Relaxed structures: CdS0.125Te0.875/Cd0.5625Mg0.4375Se0.1875Te0.8125 on CdTe(110)

Each layer is strained to the substrate's lattice, and an alloy is one quasirandom cell.

Bulk Cd0.5625Mg0.4375Se0.1875Te0.8125, strained in its (110) plane (9 Cd, 7 Mg, 3 Se and 13 Te atoms), relaxed in r2SCAN+rVV10:
32
Lattice="9.232 0 0 0 13.056 0 0 0 8.9012" pbc="T T T"
Te 2.33 4.946 1.118
Se 6.888 4.929 1.145
Mg 4.75 6.445 1.139
Cd 9.131 6.471 1.128
Te 2.316 11.43 1.15
Cd 9.132 12.932 1.126
Cd 4.722 12.963 1.132
Se 6.92 11.39 1.154
Mg 6.923 3.362 3.215
Te 9.152 1.658 3.322
Cd 2.321 3.176 3.335
Te 4.677 8.221 3.313
Te 9.167 8.25 3.348
Mg 2.311 9.729 3.345
Te 4.709 1.636 3.368
Mg 6.916 9.957 3.351
Te 6.926 4.943 5.526
Mg 4.63 6.538 5.537
Mg 9.22 6.535 5.539
Se 6.876 11.43 5.528
Te 2.322 11.461 5.537
Te 2.309 4.95 5.56
Mg 4.741 12.942 5.551
Cd 9.11 12.967 5.553
Te 4.668 1.594 7.768
Te 9.176 1.623 7.807
Cd 2.315 3.191 7.793
Te 4.669 8.15 7.812
Te 9.176 8.194 7.775
Cd 2.321 9.742 7.794
Cd 6.906 9.915 7.785
Cd 6.911 3.336 7.865

A superlattice of the two layers (50 Cd, 14 Mg, 4 S, 6 Se and 54 Te atoms), relaxed in r2SCAN:
128
Lattice="9.232 0 0 0 13.056 0 0 0 35.8004" pbc="T T T"
Te 6.943 4.849 1.143
Cd 4.605 6.465 1.125
Cd 9.229 6.521 1.07
Cd 4.607 0.022 1.159
Te 2.274 4.837 1.192
Te 2.267 11.498 1.158
Te 6.961 11.49 1.165
Cd 0.008 0.165 1.368
Te 4.588 1.726 3.409
Cd 7.089 3.117 3.408
Te 0.026 8.103 3.403
Te 4.586 8.102 3.421
Cd 6.922 9.71 3.388
Cd 2.309 9.77 3.376
S 0.037 1.707 3.461
Cd 2.157 3.259 3.563
Cd 0 0.123 5.51
S 2.28 4.852 5.632
Te 6.939 4.89 5.61
Cd 4.441 6.324 5.63
Cd 0.162 6.358 5.638
Te 2.274 11.476 5.62
Te 6.96 11.466 5.609
Cd 4.62 13.04 5.622
Cd 2.295 3.375 7.756
Te 0.026 1.676 7.885
Te 4.579 1.683 7.877
Cd 6.923 3.25 7.893
Te 0.018 8.129 7.854
Te 4.594 8.119 7.863
Cd 2.296 9.803 7.903
Cd 6.933 9.775 7.887
Cd 9.231 6.509 10.15
Cd 4.609 0.021 10.172
Te 2.283 4.853 10.18
Te 6.944 4.853 10.21
Cd 4.612 6.468 10.169
Te 2.272 11.491 10.173
Te 6.957 11.471 10.192
Cd 0.01 0.158 10.303
S 0.034 1.691 12.406
Te 4.592 1.708 12.438
Te 4.592 8.12 12.449
Cd 2.31 9.78 12.408
Cd 7.09 3.109 12.451
Cd 2.158 3.235 12.527
Te 0.019 8.128 12.45
Cd 6.918 9.746 12.46
Cd 9.229 0.142 14.477
S 2.276 4.833 14.598
Cd 4.44 6.311 14.629
Te 6.94 4.878 14.659
Cd 0.16 6.351 14.654
Te 2.269 11.477 14.658
Te 6.962 11.481 14.693
Cd 4.618 13.051 14.668
Cd 2.3 3.379 16.747
Te 0.002 1.694 16.843
Te 4.604 1.693 16.927
Te 4.623 8.065 16.882
Te 9.221 8.096 16.888
Cd 2.311 9.723 16.895
Cd 6.919 3.314 16.997
Cd 6.917 9.768 16.956
Cd 9.131 12.937 19.044
Te 2.344 4.973 19.079
Mg 4.764 6.444 19.145
Te 2.313 11.424 19.136
Se 6.921 11.38 19.143
Cd 4.721 12.958 19.117
Se 6.884 4.932 19.166
Cd 9.127 6.45 19.183
Mg 6.915 3.357 21.204
Te 9.146 1.653 21.261
Cd 2.323 3.167 21.274
Te 4.685 8.238 21.294
Mg 2.316 9.724 21.328
Mg 6.911 9.981 21.344
Te 4.713 1.628 21.362
Te 9.161 8.274 21.359
Te 2.311 4.958 23.501
Te 6.922 4.952 23.498
Mg 9.217 6.533 23.521
Mg 4.632 6.552 23.509
Se 6.886 11.441 23.512
Te 2.338 11.465 23.506
Mg 4.759 12.942 23.54
Cd 9.125 12.977 23.513
Te 4.662 1.6 25.739
Te 9.179 8.189 25.749
Te 9.182 1.628 25.777
Cd 2.316 3.211 25.751
Cd 6.91 3.336 25.827
Te 4.666 8.15 25.784
Cd 2.318 9.746 25.763
Cd 6.907 9.91 25.755
Se 6.888 4.936 28.002
Te 2.341 4.953 27.993
Mg 4.759 6.45 28.007
Cd 9.136 6.474 28.008
Te 2.31 11.429 28.025
Se 6.919 11.406 28.01
Cd 4.712 12.97 28.006
Cd 9.134 12.95 28.017
Mg 6.916 3.369 30.059
Te 4.71 1.649 30.238
Te 9.148 1.673 30.225
Cd 2.321 3.194 30.226
Te 4.682 8.223 30.177
Te 9.164 8.258 30.219
Mg 2.316 9.715 30.204
Mg 6.911 9.961 30.181
Te 6.917 4.967 32.343
Se 6.887 11.436 32.333
Te 2.313 4.986 32.448
Mg 9.217 6.541 32.405
Mg 4.63 6.568 32.418
Te 2.343 11.47 32.369
Mg 4.759 12.934 32.399
Cd 9.13 12.956 32.452
Te 4.635 1.583 34.597
Cd 6.912 3.266 34.609
Te 9.205 8.22 34.617
Cd 6.925 9.922 34.583
Te 9.208 1.607 34.724
Cd 2.314 3.208 34.658
Te 4.637 8.208 34.673
Cd 2.302 9.825 34.668
